Relaxed crystal structures

NdCu3Ru4O12 (Im-3), relaxed in r2SCAN:
{"group": "Im-3", "cell": {"a": 7.455}, "sites": [["Nd", "2a", 0, 0, 0], ["Cu", "6b", 0, 0.5, 0.5], ["Ru", "8c", 0.25, 0.25, 0.25], ["O", "24g", 0, 0.171, 0.3062]]}

Cu3ScAl4O12 (Im-3), relaxed in r2SCAN:
{"group": "Im-3", "cell": {"a": 7.057}, "sites": [["Sc", "2a", 0, 0, 0], ["Cu", "6b", 0, 0.5, 0.5], ["Al", "8c", 0.25, 0.25, 0.25], ["O", "24g", 0, 0.1723, 0.3022]]}

CaCu3Si4O12 (Im-3), relaxed in r2SCAN:
{"group": "Im-3", "cell": {"a": 6.937}, "sites": [["Ca", "2a", 0, 0, 0], ["Cu", "6b", 0, 0.5, 0.5], ["Si", "8c", 0.25, 0.25, 0.25], ["O", "24g", 0, 0.1946, 0.2948]]}

Cu3Al4ZrO12 (Im-3), relaxed in r2SCAN:
{"group": "Im-3", "cell": {"a": 7.075}, "sites": [["Zr", "2a", 0, 0, 0], ["Cu", "6b", 0, 0.5, 0.5], ["Al", "8c", 0.25, 0.25, 0.25], ["O", "24g", 0, 0.1729, 0.2963]]}

YCu3Al4O12 (Ia-3), relaxed in r2SCAN:
{"group": "Ia-3", "cell": {"a": 11.951}, "sites": [["Y", "8a", 0, 0, 0], ["Al", "8b", 0.25, 0.25, 0.25], ["Cu", "24d", 0.1549, 0, 0.25], ["Al", "24d", 0.3787, 0, 0.25], ["O", "48e", 0.9646, 0.0807, 0.1625], ["O", "48e", 0.2764, 0.9003, 0.2914]]}

YGa3Al4O12 (Pmmn), no spin, relaxed in r2SCAN:
{"group": "Pmmn", "origin": 2, "cell": {"a": 7.138, "b": 7.442, "c": 6.95}, "sites": [["Y", "2a", 0.25, 0.25, 0.7794], ["Ga", "2a", 0.25, 0.25, 0.2821], ["Ga", "2b", 0.75, 0.25, 0.6988], ["Ga", "2b", 0.75, 0.25, 0.2339], ["Al", "4c", 0, 0, 0], ["Al", "4d", 0, 0, 0.5], ["O", "8g", 0.454, 0.9226, 0.2479], ["O", "4f", 0.07, 0.25, 0.0729], ["O", "4e", 0.25, 0.5452, 0.9183], ["O", "4f", 0.5706, 0.25, 0.4312], ["O", "4e", 0.25, 0.4215, 0.4986]]}

YCu3Al4O12 (P-1), relaxed in r2SCAN:
{"group": "P-1", "cell": {"a": 6.212, "b": 6.213, "c": 6.184, "alpha": 111.11, "beta": 109.06, "gamma": 109.06}, "sites": [["Y", "1a", 0, 0, 0], ["Cu", "1g", 0, 0.5, 0.5], ["Cu", "1f", 0.5, 0, 0.5], ["Al", "1e", 0.5, 0.5, 0], ["Cu", "1h", 0.5, 0.5, 0.5], ["Al", "1d", 0.5, 0, 0], ["Al", "1c", 0, 0.5, 0], ["Al", "1b", 0, 0, 0.5], ["O", "2i", 0.4793, 0.3002, 0.1618], ["O", "2i", 0.1642, 0.4742, 0.3], ["O", "2i", 0.319, 0.1818, 0.5111], ["O", "2i", 0.1316, 0.3071, 0.8297], ["O", "2i", 0.8307, 0.1309, 0.3045], ["O", "2i", 0.3068, 0.8266, 0.132]]}
